Relaxed point defects in MoTa2Si (P42/n)

Each is one defect in a periodic cell, named by the atoms that it adds and removes. Nearby atoms may have rearranged, and its site needn't be the most stable one. Unless it was free, the lattice is the bulk crystal's, which may come from another functional.

Cu in place of one Ta atom (CuMo16Si16Ta31), relaxed in r2SCAN:
64
Lattice="0 0 10.2234 0 -10.0915 -5.1117 10.0915 0 5.1117" pbc="T T T"
Ta 2.913 -9.017 -2.656
Si 0.476 -8.078 -2.463
Mo 5.384 -9.259 -1.217
Si 3.035 -9.615 -0.128
Si 2.007 -5.524 -0.131
Ta 1.06 -7.989 0.105
Ta 3.982 -7.15 0.088
Ta 3.368 -3.623 1.119
Ta 1.68 -1.474 1.124
Mo 0.323 -4.216 1.212
Mo 9.273 -9.785 1.319
Mo 5.882 -5.374 1.338
Ta 6.482 -8.4 1.432
Ta 8.69 -6.743 1.383
Ta 2.931 -9.056 2.421
Ta 2.132 -6.073 2.428
Si 5.517 -3.01 2.44
Ta 7.979 -3.982 2.64
Si 4.56 -7.078 2.673
Si 0.543 -8.047 2.755
Ta 1.442 -3.376 3.709
Ta 3.602 -1.676 3.667
Mo 4.214 -4.724 3.77
Mo 0.843 -0.319 3.769
Mo 5.351 -9.267 3.906
Mo 9.767 -5.889 3.873
Ta 8.423 -8.659 3.982
Ta 6.732 -6.497 3.977
Si 2.918 -9.583 4.999
Si 1.99 -5.578 5.013
Ta 6.107 -2.936 5.016
Ta 9.015 -2.128 5.021
Ta 3.985 -7.18 5.249
Si 8.07 -4.587 5.215
Si 7.076 -0.46 5.222
Cu 1.069 -7.939 5.331
Ta 3.343 -3.61 6.219
Ta 1.675 -1.409 6.248
Mo 0.339 -4.182 6.335
Mo 4.723 -0.839 6.324
Mo 5.884 -5.389 6.442
Mo 9.282 -9.734 6.461
Ta 6.519 -8.39 6.554
Ta 8.691 -6.722 6.56
Ta 2.129 -6.128 7.558
Si 5.511 -3.044 7.556
Si 9.62 -2.012 7.564
Si 4.586 -7.072 7.786
Ta 7.987 -3.967 7.768
Ta 7.147 -1.071 7.766
Ta 1.459 -3.349 8.785
Ta 3.638 -1.66 8.808
Mo 4.194 -4.728 8.876
Mo 0.804 -0.33 8.884
Mo 9.777 -5.871 8.985
Ta 6.74 -6.486 9.108
Ta 8.492 -8.628 9.156
Ta 6.126 -2.929 10.127
Ta 9.029 -2.075 10.125
Si 8.096 -4.563 10.322
Si 7.068 -0.457 10.336
Mo 4.708 -0.784 11.43
Si 9.62 -2.017 12.674
Ta 7.168 -1.047 12.88

Cu in place of one Mo atom (CuMo15Si16Ta32), relaxed in r2SCAN:
64
Lattice="0 0 10.2234 0 -10.0915 -5.1117 10.0915 0 5.1117" pbc="T T T"
Ta 2.971 -9.016 -2.654
Si 0.497 -8.101 -2.465
Mo 5.387 -9.217 -1.23
Si 3.077 -9.608 -0.107
Si 1.979 -5.537 -0.073
Ta 1.084 -8.018 0.09
Ta 3.981 -7.126 0.092
Ta 3.365 -3.618 1.135
Ta 1.68 -1.426 1.134
Mo 0.35 -4.125 1.234
Mo 9.216 -9.75 1.32
Mo 5.91 -5.366 1.34
Ta 6.468 -8.407 1.418
Ta 8.696 -6.742 1.422
Ta 2.959 -9.026 2.463
Ta 2.111 -6.123 2.495
Si 5.523 -3.035 2.459
Ta 7.975 -3.991 2.643
Si 0.488 -8.098 2.655
Si 4.579 -7.047 2.658
Ta 1.365 -3.381 3.706
Ta 3.597 -1.694 3.684
Mo 9.781 -5.903 3.847
Mo 4.185 -4.729 3.773
Mo 0.874 -0.315 3.782
Mo 5.37 -9.237 3.889
Ta 8.422 -8.67 3.97
Ta 6.739 -6.472 3.986
Si 3.051 -9.627 5.004
Ta 6.124 -2.96 5.032
Ta 9.022 -2.077 5.013
Si 1.946 -5.508 5.057
Ta 1.089 -8.001 5.202
Ta 3.975 -7.129 5.189
Si 8.12 -4.563 5.211
Si 7.037 -0.475 5.21
Ta 3.354 -3.626 6.241
Ta 1.699 -1.397 6.234
Cu 0.383 -4.132 6.342
Mo 4.717 -0.888 6.334
Mo 5.919 -5.371 6.435
Mo 9.225 -9.765 6.453
Ta 6.501 -8.393 6.536
Ta 8.713 -6.709 6.532
Ta 2.127 -6.137 7.596
Si 5.52 -3.071 7.576
Si 9.603 -1.958 7.571
Si 4.581 -7.039 7.759
Ta 8.03 -3.952 7.78
Ta 7.121 -1.067 7.761
Ta 1.405 -3.403 8.821
Ta 3.594 -1.709 8.808
Mo 4.157 -4.728 8.897
Mo 0.824 -0.326 8.884
Mo 9.772 -5.927 9.008
Ta 8.405 -8.629 9.099
Ta 6.713 -6.427 9.082
Ta 6.126 -2.976 10.134
Ta 9.012 -2.048 10.125
Si 8.136 -4.564 10.343
Si 7.038 -0.474 10.326
Mo 4.725 -0.862 11.449
Si 9.626 -2.024 12.659
Ta 7.159 -1.068 12.873

Cu in place of one Si atom (CuMo16Si15Ta32), relaxed in r2SCAN:
64
Lattice="0 0 10.2234 0 -10.0915 -5.1117 10.0915 0 5.1117" pbc="T T T"
Ta 2.792 -9.053 -2.67
Cu 0.484 -7.924 -2.427
Mo 5.376 -9.397 -1.191
Si 2.873 -9.635 -0.139
Si 2.158 -5.498 -0.143
Ta 1.016 -7.809 0.085
Ta 3.998 -7.322 0.118
Ta 3.38 -3.556 1.105
Ta 1.65 -1.464 1.113
Mo 0.34 -4.368 1.198
Mo 9.38 -9.756 1.365
Mo 5.732 -5.381 1.361
Ta 6.533 -8.431 1.456
Ta 8.625 -6.715 1.475
Ta 2.275 -6.087 2.444
Si 5.494 -2.895 2.425
Ta 2.783 -9.051 2.452
Si 0.455 -7.933 2.684
Si 4.601 -7.201 2.693
Ta 7.823 -4.005 2.667
Ta 1.493 -3.389 3.656
Ta 3.571 -1.661 3.666
Mo 0.697 -0.378 3.745
Mo 4.359 -4.715 3.752
Mo 5.386 -9.405 3.914
Mo 9.736 -5.703 3.935
Ta 8.473 -8.594 3.998
Ta 6.716 -6.532 4.008
Si 2.897 -9.651 4.976
Si 2.152 -5.502 4.974
Ta 6.084 -2.778 5.008
Ta 9.042 -2.259 5.001
Ta 1.047 -7.85 5.22
Ta 3.996 -7.321 5.221
Si 7.192 -0.448 5.236
Si 7.923 -4.589 5.256
Ta 3.381 -3.562 6.214
Ta 1.658 -1.484 6.21
Mo 0.343 -4.361 6.308
Mo 4.701 -0.685 6.307
Mo 9.403 -9.744 6.468
Mo 5.727 -5.386 6.474
Ta 6.522 -8.43 6.564
Ta 8.599 -6.71 6.564
Ta 2.288 -6.07 7.542
Si 5.492 -2.887 7.536
Si 9.634 -2.173 7.529
Si 4.595 -7.2 7.809
Ta 7.808 -4.008 7.786
Ta 7.312 -1.038 7.765
Ta 1.481 -3.381 8.781
Ta 3.56 -1.666 8.768
Mo 4.357 -4.707 8.864
Mo 0.694 -0.333 8.855
Mo 9.756 -5.744 9.034
Ta 8.438 -8.605 9.121
Ta 6.705 -6.532 9.131
Ta 6.089 -2.775 10.119
Ta 9.044 -2.259 10.112
Si 7.21 -0.438 10.346
Si 7.943 -4.601 10.365
Mo 4.711 -0.692 11.42
Si 9.64 -2.158 12.644
Ta 7.304 -1.043 12.876
